Relaxed structures from a DFT study of an O vacancy near the interface of amorphous HfO2 on amorphous Al2O3

They can include metastable forms and reference structures, such as a clean host or a free molecule. Learned potentials proposed many of the starting structures, and made any amorphous part.

A periodic cell (Al52Hf40O157), relaxed in r2SCAN:
249
Lattice="11 0 0 0 11 0 0 0 23.3476" pbc="T T T"
O 0.805 4.525 0.123
Hf 0.05 6.59 0.151
Hf 4.778 2.325 0.509
O 3.754 5.468 0.514
Hf 1.478 9.743 0.465
O 9.79 2.988 0.564
O 7.209 7.255 0.581
Hf 4.867 9.741 0.652
Hf 8.246 1.807 0.792
O 1.815 7.679 1.105
Hf 8.21 8.895 1.136
O 4.548 7.729 1.193
O 10.111 8.159 1.221
O 8.645 10.96 1.48
O 7.511 4.962 1.558
O 1.211 2.012 1.74
Hf 5.434 5.826 1.816
O 6.405 9.749 1.857
O 3.329 9.943 1.9
O 5.13 3.801 1.958
O 10.212 5.615 2.003
O 4.425 1.262 2.091
Hf 0.139 3.799 2.153
O 0.933 9.966 2.444
O 7.102 1.766 2.592
Hf 2.448 0.75 2.792
Hf 3.03 8.06 2.892
O 1.699 4.498 3.03
Hf 10.806 8.343 3.175
O 8.555 9.069 3.213
Hf 8.508 5.283 3.27
O 4.018 6.37 3.318
O 6.713 6.518 3.427
Hf 7.483 10.921 3.375
O 9.614 3.498 3.538
Hf 5.331 2.671 3.684
O 1.399 7.242 3.703
O 3.544 1.858 4.204
O 9.52 6.967 4.184
O 7.15 4.02 4.327
O 9.03 0.619 4.49
O 1.319 0.93 4.467
O 3.424 9.114 4.506
O 4.535 4.286 4.602
Hf 2.619 5.264 4.584
Hf 7.518 7.961 4.719
O 6.492 9.833 4.796
O 10.845 9.17 4.997
Hf 8.441 2.57 5.061
O 6.497 1.628 5.161
Hf 10.83 0.134 5.476
O 1.957 3.59 5.576
Hf 5.721 5.614 5.624
O 5.733 7.646 5.735
O 7.743 6.13 5.797
O 1.29 6.085 6.041
Hf 4.684 9.374 5.966
O 4.225 0.341 6.13
Hf 2.663 1.69 6.125
O 10.021 5.089 6.134
Hf 10.489 7.199 6.119
O 10.33 2.134 6.197
O 8.641 8.607 6.23
O 3.793 6.039 6.369
O 1.452 0.046 6.842
O 8.097 3.192 6.928
O 4.374 2.869 7.029
Hf 0.628 4.145 6.985
Hf 5.706 1.296 7.185
O 0.915 8.224 7.326
O 9.929 10.648 7.391
O 7.766 0.838 7.506
O 6.242 5.05 7.506
Hf 8.401 5.126 7.501
Hf 7.946 9.853 7.564
Hf 2.534 6.972 7.674
O 3.679 8.743 7.735
O 5.904 10.145 7.673
O 1.607 2.462 7.841
O 9.588 6.918 7.889
Hf 9.457 1.813 8.086
O 10.07 3.826 8.43
O 1.495 5.337 8.393
Hf 0.658 9.959 8.361
O 3.882 0.823 8.693
Hf 4.911 4.042 8.664
O 6.046 2.367 8.945
O 4.117 5.917 9.268
O 0.005 0.827 9.37
O 8.394 9.253 9.359
Hf 4.279 9.934 9.372
Hf 2.213 1.678 9.619
O 8.357 5.48 9.554
O 3.19 3.534 9.683
O 2.136 10.348 9.738
O 2.243 7.327 9.913
Hf 9.439 7.339 9.877
O 10.998 8.687 9.914
O 8.872 2.175 9.995
O 5.788 8.446 9.969
Hf 2.174 5.231 10.281
O 5.831 10.931 10.422
Hf 9.58 4.051 10.515
O 0.792 3.77 10.551
O 5.604 3.983 10.793
Hf 4.532 7.145 10.848
Hf 5.593 1.878 10.877
O 10.538 6.039 11
Hf 7.233 9.595 11.05
O 3.65 8.966 11.215
Hf 10.181 0.842 11.291
O 3.707 1.525 11.259
Hf 1.53 8.895 11.349
O 8.372 7.867 11.493
O 1.276 1.433 11.59
O 8.23 0.261 11.752
O 8.236 4.414 12.039
Al 6.506 4.75 12.048
O 3.21 5.94 11.985
O 6.134 6.491 12.01
O 10.162 2.695 12.118
O 10.97 10.102 12.086
Al 0.869 3.165 12.223
Al 2.731 1.192 12.726
O 6.457 2.048 12.696
Al 10.745 6.261 12.765
O 1.116 7.439 12.816
Al 7.477 7.315 12.964
O 6.814 9.076 12.985
O 0.645 4.765 13.091
O 2.119 10.422 13.191
Al 8.103 1.296 13.322
O 2.234 2.889 13.363
O 9.061 6.312 13.55
O 4.236 0.608 13.64
Al 2.735 6.58 13.607
O 9.81 0.7 13.664
O 6.569 4.564 13.838
Al 0.325 10.634 13.853
Al 8.36 4.504 13.951
O 3.538 8.165 13.975
Al 5.612 1.51 14.187
Al 3.566 9.982 14.243
O 8.611 2.77 14.29
O 7.008 0.439 14.525
O 4.362 5.833 14.465
Al 1.517 4.058 14.669
O 6.742 7.268 14.72
Al 6.82 9.675 14.659
O 0.855 1.157 14.874
Al 10.205 2.072 14.898
Al 4.887 7.496 15.001
Al 5.372 4.575 15.109
O 1.947 5.807 15.054
O 10.813 9.585 15.184
O 10.822 3.761 15.311
O 5.167 9.462 15.294
O 5.204 2.769 15.374
O 8.222 9.13 15.594
O 8.413 5.152 15.777
O 3.048 10.761 15.762
Al 8.2 7.248 15.865
Al 2.183 1.303 16.026
O 2.396 3.159 15.979
O 9.979 7.018 16.174
O 9.629 1.151 16.304
Al 9.319 10.355 16.337
Al 10.236 5.126 16.407
Al 0.048 8.396 16.468
O 4.298 7.309 16.668
Al 2.276 6.204 16.793
O 5.854 4.84 16.856
Al 4.33 10.262 16.983
Al 5.493 2.358 17.14
O 1.609 7.86 17.123
O 5.276 0.69 17.309
O 7.24 2.773 17.333
Al 7.638 4.567 17.295
O 0.736 5.405 17.307
O 7.342 7.156 17.455
Al 8.503 1.581 17.556
O 10.36 9.644 17.611
O 8.007 10.9 17.614
O 2.498 1.508 17.733
Al 2.547 3.349 17.767
Al 5.606 7.601 17.79
O 9.591 4.276 17.899
O 3.206 5.144 17.893
O 5.508 9.312 18.034
O 2.932 10.025 18.181
O 4.415 3.134 18.407
Al 4.928 4.951 18.439
Al 2.089 8.608 18.652
Al 6.871 10.193 18.721
O 1.194 3.465 18.949
Al 0.161 4.943 18.976
O 7.603 5.046 19.024
O 9.133 1.988 19.12
Al 2.708 0.47 19.224
O 5.365 6.559 19.16
Al 7.958 6.897 19.23
Al 10.711 10.318 19.225
O 9.691 6.754 19.297
O 0.879 0.572 19.566
Al 8.83 3.781 19.568
O 7.577 8.786 19.56
O 0.655 8.897 19.66
O 1.114 6.192 19.863
O 3.077 7.884 19.88
O 6.722 0.371 20.122
Al 1.028 2.246 20.23
O 2.788 1.937 20.292
O 5.36 4.421 20.261
Al 10.911 7.421 20.305
O 9.431 10.699 20.345
Al 3.979 3.201 20.376
Al 8.296 1.231 20.531
O 10.294 4.14 20.528
O 3.902 10.603 20.461
Al 2.664 6.291 20.71
O 7.84 2.998 20.84
Al 5.717 6.054 20.984
O 7.299 6.885 21.017
O 2.974 4.528 21.087
Al 4.007 8.858 21.072
Al 5.289 0.402 21.237
Al 7.24 8.624 21.286
O 5.096 2.248 21.39
Al 6.408 3.475 21.638
O 4.32 6.951 21.666
O 5.656 9.273 21.759
O 0.558 2.366 21.958
O 10.677 7.751 21.98
Al 9.55 10.516 22.086
O 8.589 0.986 22.294
Al 10.428 3.821 22.372
O 6.353 5.072 22.44
O 1.938 6.399 22.359
O 8.339 9.303 22.478
O 9.443 5.385 22.74
O 3.155 9.009 22.68
O 0.073 10.579 22.827
Al 2.539 4.603 22.875
O 5.229 0.433 23.023
O 2.962 2.879 23.215
Al 1.601 1.63 23.312
O 6.696 2.7 23.279
Al 7.802 5.697 23.289
Al 3.307 7.151 23.3

A periodic cell (Al52Hf40O157, charge +2), relaxed in r2SCAN:
249
Lattice="11 0 0 0 11 0 0 0 23.3476" pbc="T T T"
O 0.807 4.386 0.13
Hf 0.11 6.442 0.241
Hf 1.322 9.311 0.376
O 9.823 2.978 0.53
O 3.779 5.283 0.464
O 7.305 7.35 0.535
Hf 4.903 9.62 0.496
Hf 4.661 2.289 0.556
Hf 8.213 1.865 0.848
O 1.865 7.443 1.117
Hf 8.277 8.949 1.12
O 4.508 7.652 1.173
O 10.253 8.208 1.2
O 3.122 9.998 1.436
O 8.705 0.023 1.508
O 7.555 4.965 1.474
O 1.217 1.711 1.71
O 6.427 9.804 1.716
Hf 5.354 5.75 1.905
O 5.115 3.752 2.011
O 10.338 5.578 2.019
O 4.364 1.22 2.145
Hf 0.183 3.666 2.191
O 1.036 9.677 2.451
O 7.063 1.759 2.637
Hf 2.971 8.132 2.823
Hf 2.539 0.517 3.001
O 1.734 4.398 3.021
Hf 8.485 5.234 3.217
Hf 10.767 8.233 3.25
O 8.532 9.028 3.187
O 3.939 6.423 3.317
O 6.708 6.481 3.368
Hf 7.481 10.914 3.358
O 9.611 3.445 3.499
Hf 5.276 2.652 3.756
O 1.459 7.214 3.753
O 3.424 9.625 4.122
O 9.437 6.893 4.197
O 3.488 1.862 4.26
O 7.186 4.044 4.322
O 8.961 0.613 4.536
O 1.242 0.905 4.48
O 4.508 4.326 4.602
Hf 2.528 5.311 4.601
Hf 7.402 7.946 4.692
O 6.403 9.847 4.697
O 10.799 9.153 4.992
Hf 8.395 2.58 5.109
O 6.438 1.68 5.234
Hf 10.762 0.133 5.523
O 5.508 7.679 5.524
O 1.874 3.624 5.598
Hf 5.587 5.648 5.721
O 7.569 6.242 5.92
Hf 4.596 9.478 5.869
O 1.153 6.103 6.048
O 4.149 0.395 6.144
Hf 2.592 1.749 6.204
O 10.257 2.144 6.229
O 9.881 5.108 6.186
Hf 10.34 7.207 6.181
O 8.547 8.662 6.166
O 3.664 6.066 6.375
O 1.382 0.07 6.874
O 8.006 3.197 6.971
Hf 0.528 4.168 7.012
O 4.298 2.897 7.078
Hf 5.638 1.318 7.245
O 0.782 8.242 7.35
O 9.858 10.651 7.409
O 5.838 10.109 7.542
O 7.684 0.832 7.604
O 6.129 5.067 7.579
Hf 8.28 5.14 7.567
O 3.582 8.786 7.629
Hf 7.888 9.849 7.586
Hf 2.404 7.021 7.696
O 1.53 2.496 7.877
O 9.433 6.971 7.926
Hf 9.378 1.829 8.143
O 1.422 5.348 8.401
Hf 0.58 9.986 8.41
O 9.988 3.838 8.462
O 3.82 0.808 8.664
Hf 4.828 4.046 8.763
O 5.978 2.377 8.995
O 4.057 5.931 9.326
Hf 4.213 9.909 9.345
O 10.935 0.836 9.397
O 8.334 9.271 9.387
Hf 2.177 1.689 9.642
O 8.298 5.491 9.607
O 3.095 3.563 9.73
O 2.091 10.359 9.751
O 2.138 7.366 9.863
Hf 9.38 7.362 9.925
O 5.737 8.449 9.943
O 8.805 2.194 10.044
O 10.926 8.728 9.956
Hf 2.087 5.285 10.306
O 5.784 10.929 10.361
O 0.717 3.81 10.577
Hf 9.537 4.065 10.561
Hf 5.608 1.86 10.931
O 5.557 3.974 10.854
Hf 4.532 7.141 10.886
O 10.505 6.074 11.03
Hf 7.175 9.617 11.071
O 3.701 1.535 11.24
O 3.608 8.956 11.199
Hf 10.138 0.851 11.333
Hf 1.488 8.914 11.371
O 8.319 7.896 11.523
O 1.259 1.458 11.588
O 8.178 0.273 11.789
O 3.15 5.996 11.991
O 6.112 6.491 12.047
O 8.214 4.436 12.095
Al 6.478 4.741 12.106
O 10.957 10.131 12.123
O 10.133 2.699 12.152
Al 0.84 3.184 12.239
Al 2.727 1.218 12.719
O 6.464 2.089 12.746
Al 10.714 6.289 12.8
O 1.084 7.471 12.842
Al 7.448 7.332 12.999
O 6.759 9.093 13.007
O 0.615 4.787 13.111
O 2.115 10.457 13.212
Al 8.095 1.322 13.376
O 2.219 2.911 13.364
O 4.256 0.63 13.602
O 9.034 6.353 13.588
Al 2.707 6.621 13.626
O 9.793 0.718 13.7
O 6.55 4.572 13.895
Al 0.321 10.665 13.887
Al 8.342 4.525 14.006
O 3.538 8.194 13.992
Al 5.606 1.531 14.215
Al 3.576 10.019 14.244
O 8.607 2.793 14.343
O 4.346 5.839 14.484
O 6.994 0.458 14.57
Al 1.506 4.095 14.671
Al 6.816 9.688 14.684
O 6.732 7.298 14.758
O 0.851 1.19 14.895
Al 10.203 2.098 14.938
Al 4.877 7.503 15.018
O 1.929 5.842 15.069
Al 5.349 4.582 15.159
O 10.818 9.619 15.218
O 5.161 9.491 15.323
O 5.208 2.753 15.448
O 10.828 3.787 15.351
O 8.221 9.159 15.624
O 8.421 5.183 15.813
O 3.121 10.858 15.757
Al 8.218 7.272 15.881
Al 2.2 1.358 16.012
O 2.412 3.213 15.972
O 9.994 7.039 16.201
O 9.64 1.179 16.352
Al 10.256 5.163 16.433
Al 9.315 10.38 16.382
Al 0.057 8.418 16.482
O 4.302 7.298 16.687
Al 2.301 6.239 16.801
O 5.862 4.885 16.891
Al 4.374 10.28 16.976
O 1.621 7.886 17.121
Al 5.53 2.349 17.203
O 0.759 5.444 17.342
O 7.26 2.833 17.413
Al 7.645 4.654 17.35
O 5.345 0.675 17.499
O 7.391 7.173 17.493
Al 8.526 1.626 17.608
O 10.35 9.633 17.642
O 2.531 1.548 17.717
O 8.031 10.944 17.689
Al 2.556 3.39 17.752
Al 5.639 7.599 17.787
O 3.208 5.176 17.939
O 9.607 4.372 17.954
O 5.519 9.3 18.014
O 2.965 10.026 18.143
O 4.414 3.154 18.41
Al 4.933 4.981 18.456
Al 2.133 8.612 18.64
Al 6.796 10.283 18.729
O 1.208 3.487 18.952
Al 0.191 4.969 19.004
O 7.641 5.132 19.098
Al 2.737 0.458 19.168
O 9.143 2.047 19.18
O 5.414 6.581 19.179
Al 10.732 10.319 19.222
Al 7.981 7.008 19.297
O 0.911 0.575 19.488
Al 8.825 3.84 19.606
O 9.677 7.047 19.58
O 7.505 8.873 19.612
O 0.756 8.97 19.701
O 3.116 7.817 19.831
O 1.093 6.233 19.922
Al 1.066 2.215 20.147
O 6.738 0.4 20.226
O 5.379 4.42 20.245
O 2.818 1.885 20.281
Al 4.004 3.178 20.309
O 3.942 10.536 20.437
O 9.556 10.773 20.434
O 10.268 4.292 20.525
Al 0.035 7.558 20.475
Al 8.336 1.256 20.598
Al 2.688 6.222 20.681
O 7.902 3.044 20.951
O 2.967 4.442 21.046
Al 5.775 6.047 20.957
Al 4.018 8.788 21.033
O 7.323 6.945 21.106
Al 5.222 0.473 21.226
Al 7.317 8.696 21.345
O 5.089 2.273 21.379
O 4.323 6.86 21.644
Al 6.402 3.464 21.674
O 0.415 2.397 21.803
O 5.665 9.193 21.873
O 0.168 8.069 22.22
Al 9.75 10.663 22.171
Al 10.358 3.856 22.297
O 8.66 1.028 22.371
O 6.385 5.068 22.423
O 1.94 6.223 22.358
O 8.548 9.361 22.469
O 3.066 8.843 22.583
O 9.493 5.497 22.73
Al 2.521 4.447 22.816
O 0.394 10.976 22.941
O 4.946 0.423 22.994
O 2.789 2.635 23.163
Al 7.792 5.79 23.219
Al 3.344 6.98 23.248
Al 1.166 1.698 23.27
O 6.598 2.611 23.312

A periodic cell (Al52Hf40O157, charge +1, net moment 1 μB), relaxed in r2SCAN:
249
Lattice="11 0 0 0 11 0 0 0 23.3476" pbc="T T T"
O 0.808 4.441 0.131
Hf 0.118 6.52 0.215
Hf 1.43 9.5 0.376
Hf 4.688 2.29 0.541
O 9.771 3.014 0.527
O 3.782 5.324 0.476
O 7.263 7.333 0.533
Hf 4.937 9.611 0.522
Hf 8.21 1.849 0.824
O 1.863 7.538 1.108
Hf 8.266 8.925 1.142
O 4.545 7.639 1.168
O 10.182 8.165 1.232
O 8.668 0 1.497
O 7.549 4.985 1.483
O 3.261 9.921 1.607
O 1.202 1.768 1.704
O 6.419 9.77 1.786
Hf 5.414 5.759 1.856
O 5.128 3.761 1.996
O 10.313 5.577 2.011
O 4.357 1.24 2.133
Hf 0.177 3.692 2.145
O 1.023 9.793 2.424
O 7.061 1.759 2.619
Hf 3.032 8.098 2.837
Hf 2.484 0.584 2.908
O 1.729 4.403 3.013
Hf 8.52 5.254 3.212
Hf 10.814 8.274 3.221
O 8.546 9.054 3.21
O 3.994 6.392 3.32
O 6.734 6.495 3.382
Hf 7.479 10.918 3.365
O 9.614 3.453 3.49
Hf 5.276 2.645 3.729
O 1.465 7.216 3.726
O 3.49 1.847 4.241
O 9.482 6.923 4.186
O 7.189 4.056 4.324
O 3.429 9.459 4.252
O 8.983 0.625 4.519
O 1.259 0.905 4.472
O 4.513 4.295 4.607
Hf 2.561 5.29 4.579
Hf 7.45 7.955 4.699
O 6.443 9.852 4.75
O 10.827 9.161 4.99
Hf 8.412 2.59 5.083
O 6.456 1.677 5.21
Hf 10.778 0.133 5.505
O 1.903 3.611 5.587
O 5.582 7.669 5.574
Hf 5.641 5.636 5.665
O 7.632 6.222 5.894
Hf 4.618 9.442 5.887
O 1.198 6.093 6.037
O 4.177 0.379 6.144
Hf 2.612 1.724 6.171
O 10.286 2.146 6.216
O 9.924 5.095 6.159
Hf 10.389 7.2 6.155
O 8.589 8.647 6.189
O 3.71 6.059 6.356
O 1.404 0.061 6.862
O 8.04 3.195 6.955
Hf 0.56 4.158 6.994
O 4.316 2.883 7.063
Hf 5.662 1.312 7.219
O 0.83 8.232 7.338
O 9.881 10.653 7.404
O 6.161 5.055 7.535
Hf 8.318 5.135 7.54
O 7.711 0.835 7.568
Hf 7.903 9.852 7.574
O 5.855 10.123 7.599
Hf 2.452 6.998 7.676
O 3.612 8.769 7.658
O 1.553 2.484 7.863
O 9.494 6.944 7.914
Hf 9.405 1.826 8.117
O 1.446 5.344 8.393
Hf 0.606 9.973 8.387
O 10.017 3.837 8.45
O 3.839 0.814 8.678
Hf 4.854 4.043 8.718
O 6 2.375 8.975
O 4.076 5.926 9.295
Hf 4.237 9.916 9.344
O 10.96 0.832 9.386
O 8.35 9.263 9.373
Hf 2.188 1.683 9.629
O 8.31 5.487 9.586
O 3.126 3.552 9.71
O 2.104 10.351 9.743
O 2.18 7.351 9.881
Hf 9.397 7.354 9.905
O 10.949 8.711 9.938
O 8.827 2.188 10.023
O 5.753 8.447 9.951
Hf 2.118 5.264 10.29
O 5.796 10.93 10.385
Hf 9.549 4.061 10.541
O 0.739 3.803 10.57
O 5.571 3.981 10.83
Hf 5.598 1.87 10.909
Hf 4.524 7.143 10.866
O 10.509 6.064 11.02
Hf 7.192 9.61 11.061
O 3.7 1.536 11.249
O 3.622 8.961 11.204
Hf 10.153 0.848 11.313
Hf 1.502 8.907 11.358
O 8.333 7.887 11.511
O 1.262 1.452 11.587
O 8.196 0.268 11.773
O 3.168 5.973 11.989
O 6.113 6.495 12.032
O 10.138 2.696 12.136
O 8.22 4.432 12.073
Al 6.486 4.749 12.081
O 10.959 10.12 12.108
Al 0.844 3.179 12.233
Al 2.724 1.212 12.721
O 6.46 2.076 12.725
Al 10.721 6.281 12.787
O 1.094 7.458 12.832
Al 7.453 7.329 12.985
O 6.775 9.09 12.998
O 0.613 4.777 13.11
O 2.113 10.447 13.201
Al 8.097 1.315 13.352
O 2.218 2.906 13.364
O 4.243 0.627 13.62
O 9.04 6.342 13.577
Al 2.716 6.606 13.619
O 9.796 0.712 13.687
O 6.557 4.576 13.872
Al 0.319 10.654 13.873
Al 8.347 4.521 13.985
O 3.534 8.185 13.988
Al 5.606 1.528 14.203
Al 3.567 10.008 14.242
O 8.608 2.788 14.321
O 4.348 5.842 14.478
O 6.997 0.456 14.551
Al 1.505 4.08 14.671
O 6.734 7.288 14.745
Al 6.816 9.688 14.673
O 0.848 1.179 14.887
Al 10.2 2.089 14.924
Al 4.879 7.506 15.013
Al 5.359 4.587 15.139
O 1.932 5.828 15.064
O 10.814 9.609 15.207
O 10.824 3.776 15.346
O 5.162 9.484 15.31
O 5.206 2.77 15.414
O 8.22 9.15 15.61
O 8.419 5.172 15.803
O 3.084 10.816 15.758
Al 8.214 7.263 15.872
Al 2.19 1.335 16.017
O 2.404 3.192 15.976
O 9.989 7.033 16.195
O 9.629 1.169 16.333
Al 10.249 5.15 16.432
Al 9.314 10.371 16.365
Al 0.053 8.414 16.481
O 4.311 7.309 16.683
Al 2.283 6.224 16.799
O 5.859 4.871 16.879
Al 4.359 10.274 16.973
O 1.619 7.879 17.117
Al 5.513 2.36 17.172
Al 7.642 4.626 17.335
O 0.747 5.436 17.341
O 5.308 0.69 17.403
O 7.25 2.815 17.383
O 7.385 7.168 17.482
Al 8.51 1.608 17.589
O 10.349 9.64 17.634
O 2.508 1.531 17.723
O 8.018 10.926 17.662
Al 2.549 3.373 17.759
Al 5.638 7.603 17.788
O 9.603 4.344 17.944
O 3.206 5.168 17.919
O 5.522 9.31 18.023
O 2.959 10.023 18.155
O 4.409 3.148 18.404
Al 4.927 4.974 18.448
Al 2.122 8.608 18.641
Al 6.836 10.236 18.737
O 1.204 3.482 18.957
Al 0.181 4.967 19.011
O 7.633 5.105 19.076
Al 2.724 0.457 19.186
O 9.136 2.021 19.156
O 5.407 6.574 19.171
Al 10.721 10.321 19.228
Al 7.988 6.965 19.279
O 0.898 0.574 19.522
O 9.697 6.944 19.512
Al 8.828 3.815 19.597
O 7.541 8.832 19.599
O 0.726 8.949 19.677
O 3.107 7.83 19.842
O 1.102 6.219 19.921
O 6.723 0.381 20.183
Al 1.056 2.227 20.184
O 5.37 4.418 20.246
O 2.812 1.896 20.279
Al 3.997 3.181 20.328
O 3.93 10.551 20.443
O 9.505 10.747 20.41
O 10.28 4.221 20.536
Al 0.01 7.528 20.45
Al 8.308 1.247 20.57
Al 2.689 6.235 20.698
O 7.864 3.023 20.898
Al 5.764 6.042 20.96
Al 4.024 8.801 21.035
O 2.968 4.457 21.059
O 7.328 6.914 21.079
Al 5.238 0.451 21.232
Al 7.297 8.658 21.332
O 5.092 2.259 21.377
O 4.327 6.875 21.642
Al 6.4 3.465 21.667
O 5.668 9.199 21.829
O 0.483 2.367 21.872
O 0.08 8.037 22.167
Al 9.648 10.617 22.156
O 8.581 1.008 22.341
Al 10.408 3.844 22.337
O 6.386 5.07 22.423
O 1.952 6.267 22.364
O 8.472 9.328 22.478
O 3.122 8.881 22.607
O 9.504 5.504 22.718
Al 2.529 4.473 22.842
O 5.043 0.411 23.011
O 0.186 10.906 22.959
Al 1.338 1.512 23.241
O 2.848 2.703 23.189
Al 7.813 5.782 23.216
O 6.617 2.649 23.303
Al 3.342 7.016 23.265

A periodic cell (Al52Hf40O157, charge -1, net moment 1 μB), relaxed in r2SCAN:
249
Lattice="11 0 0 0 11 0 0 0 23.3476" pbc="T T T"
Al 7.762 5.698 0.003
Al 3.309 7.272 0.02
O 0.768 4.608 0.13
Hf 0.007 6.675 0.156
Hf 4.74 2.251 0.45
O 9.725 3.037 0.557
O 3.73 5.569 0.566
O 7.1 7.243 0.622
Hf 1.457 9.872 0.556
Hf 8.203 1.823 0.803
Hf 4.677 9.997 0.919
Hf 8.079 8.914 1.149
O 1.718 7.75 1.186
O 9.974 8.159 1.216
O 4.479 7.842 1.337
O 8.557 10.965 1.49
O 7.439 4.964 1.61
O 1.116 2.082 1.681
Hf 5.376 5.844 1.845
O 5.04 3.743 1.941
O 4.414 1.033 1.958
O 10.142 5.647 2.029
O 6.327 9.76 1.977
Hf 0.079 3.844 2.147
O 3.126 9.926 2.159
O 7.066 1.779 2.614
O 0.708 10.062 2.589
Hf 2.255 0.758 2.76
Hf 2.946 8.008 2.983
O 1.643 4.498 3.062
Hf 10.729 8.374 3.145
O 8.501 9.079 3.234
Hf 8.463 5.295 3.316
O 3.963 6.316 3.357
Hf 7.425 10.931 3.415
O 9.567 3.504 3.545
O 6.646 6.512 3.487
Hf 5.316 2.674 3.679
O 1.282 7.228 3.757
O 3.546 1.816 4.131
O 9.455 6.981 4.208
O 7.104 4.004 4.356
O 9.011 0.616 4.499
O 1.26 1.01 4.509
O 4.517 4.257 4.624
Hf 2.599 5.223 4.61
O 3.361 8.921 4.68
Hf 7.503 7.958 4.752
O 6.483 9.827 4.88
O 10.786 9.135 5.044
Hf 8.425 2.562 5.069
O 6.487 1.597 5.161
Hf 10.796 0.1 5.464
O 1.948 3.562 5.589
Hf 5.715 5.596 5.629
O 7.742 6.087 5.788
O 5.746 7.624 5.819
Hf 4.675 9.338 6.026
O 4.208 0.32 6.133
Hf 2.641 1.659 6.084
O 10.026 5.059 6.117
O 1.297 6.055 6.075
Hf 10.517 7.192 6.093
O 10.306 2.119 6.212
O 8.611 8.566 6.284
O 3.795 5.989 6.413
O 1.441 0.019 6.825
O 8.084 3.186 6.938
O 4.369 2.859 7.025
Hf 0.622 4.128 7.002
Hf 5.686 1.288 7.187
O 0.931 8.213 7.334
O 9.912 10.64 7.396
O 7.748 0.836 7.506
O 6.249 5.045 7.521
Hf 8.41 5.119 7.493
Hf 7.921 9.849 7.569
Hf 2.539 6.951 7.693
O 5.881 10.152 7.731
O 1.609 2.432 7.837
O 3.684 8.719 7.801
O 9.631 6.886 7.884
Hf 9.442 1.801 8.085
O 10.067 3.816 8.435
O 1.493 5.32 8.417
Hf 0.652 9.95 8.351
Hf 4.899 4.04 8.649
O 3.882 0.825 8.717
O 6.032 2.368 8.948
O 4.105 5.913 9.283
O 10.994 0.821 9.374
O 8.385 9.243 9.359
Hf 4.279 9.941 9.402
Hf 2.205 1.672 9.62
O 8.354 5.481 9.551
O 3.186 3.524 9.697
O 2.123 10.346 9.742
O 2.228 7.312 9.944
Hf 9.436 7.333 9.865
O 10.991 8.685 9.915
O 8.865 2.176 10.002
O 5.785 8.449 10.001
Hf 2.169 5.22 10.302
Hf 9.571 4.05 10.515
O 5.829 10.936 10.459
O 0.781 3.764 10.557
O 5.596 3.991 10.796
Hf 5.57 1.888 10.88
Hf 4.518 7.144 10.858
O 10.532 6.038 11.001
Hf 7.237 9.596 11.057
O 3.635 8.964 11.23
Hf 10.177 0.846 11.292
O 3.692 1.515 11.277
Hf 1.516 8.895 11.35
O 8.371 7.863 11.493
O 1.262 1.435 11.603
O 8.232 0.264 11.76
O 8.228 4.42 12.04
Al 6.499 4.757 12.048
O 3.209 5.938 12.008
O 6.127 6.498 12.016
O 10.15 2.698 12.128
O 10.958 10.103 12.096
Al 0.857 3.167 12.232
Al 2.716 1.198 12.744
O 6.441 2.053 12.699
Al 10.738 6.265 12.764
O 1.107 7.443 12.824
Al 7.473 7.32 12.967
O 6.823 9.083 12.993
O 0.64 4.771 13.092
O 2.108 10.429 13.2
Al 8.094 1.306 13.322
O 2.226 2.901 13.368
O 9.058 6.317 13.549
Al 2.729 6.59 13.623
O 4.215 0.626 13.674
O 9.799 0.707 13.678
O 6.562 4.584 13.838
Al 0.316 10.643 13.861
Al 8.351 4.516 13.953
O 3.522 8.177 13.99
Al 5.602 1.523 14.203
O 8.601 2.782 14.291
Al 3.549 9.992 14.261
O 7.002 0.451 14.525
O 4.354 5.857 14.483
Al 1.51 4.064 14.679
O 6.735 7.281 14.726
Al 6.816 9.689 14.665
O 0.852 1.17 14.873
Al 10.199 2.086 14.9
Al 4.879 7.52 15.017
Al 5.37 4.6 15.116
O 1.934 5.815 15.066
O 10.807 9.601 15.2
O 10.811 3.777 15.311
O 5.16 9.474 15.292
O 5.199 2.804 15.365
O 8.215 9.147 15.605
O 8.398 5.171 15.773
O 3.013 10.744 15.783
Al 8.188 7.265 15.873
Al 2.17 1.303 16.046
O 2.378 3.162 15.993
O 9.964 7.041 16.181
O 9.636 1.179 16.314
Al 9.316 10.381 16.341
Al 10.215 5.137 16.411
Al 0.037 8.417 16.493
O 4.298 7.351 16.683
Al 2.24 6.216 16.809
O 5.843 4.857 16.864
Al 4.323 10.271 16.998
Al 5.476 2.385 17.136
O 1.602 7.883 17.148
O 5.245 0.719 17.224
O 7.227 2.787 17.338
Al 7.629 4.578 17.3
O 0.699 5.442 17.32
O 7.333 7.157 17.463
Al 8.506 1.612 17.565
O 10.349 9.674 17.626
O 8.007 10.932 17.595
O 2.468 1.519 17.753
Al 2.527 3.357 17.789
Al 5.601 7.618 17.814
O 9.548 4.273 17.88
O 3.185 5.153 17.883
O 5.538 9.339 18.048
O 2.943 10.053 18.212
O 4.402 3.148 18.405
Al 4.901 4.958 18.446
Al 2.093 8.638 18.679
Al 6.929 10.184 18.726
O 1.146 3.509 18.945
Al 0.125 5.01 19
O 7.589 5.061 19.028
O 9.14 2.004 19.134
O 5.316 6.566 19.167
Al 7.999 6.892 19.217
Al 10.695 10.346 19.25
Al 2.691 0.504 19.266
O 9.741 6.694 19.265
O 7.726 8.795 19.507
O 0.859 0.604 19.589
Al 8.809 3.795 19.575
O 0.638 8.919 19.66
O 1.136 6.222 19.893
O 3.063 7.944 19.937
O 6.74 0.418 20.061
Al 0.986 2.294 20.23
O 2.746 2.012 20.287
O 5.341 4.431 20.276
Al 10.912 7.439 20.301
Al 3.955 3.236 20.441
O 9.435 10.725 20.393
Al 8.293 1.251 20.545
O 10.257 4.191 20.538
O 3.83 10.673 20.511
O 7.817 3.01 20.842
Al 2.673 6.359 20.771
Al 5.707 6.087 20.991
O 7.292 6.913 20.967
O 2.975 4.597 21.143
Al 4.01 8.916 21.121
Al 5.339 0.312 21.226
Al 7.286 8.65 21.218
O 5.067 2.24 21.434
O 5.708 9.356 21.454
Al 6.388 3.486 21.654
O 4.337 7.007 21.712
O 0.534 2.435 21.958
O 10.594 7.773 21.951
Al 9.53 10.539 22.145
O 8.543 1.002 22.31
Al 10.395 3.878 22.387
O 6.355 5.096 22.429
O 1.938 6.509 22.409
O 8.303 9.313 22.494
O 9.397 5.432 22.769
O 3.25 9.082 22.79
Al 2.521 4.687 22.926
O 0.04 10.704 22.909
O 5.388 0.376 23.008
O 2.943 2.966 23.246
Al 1.599 1.674 23.283
O 6.662 2.736 23.304
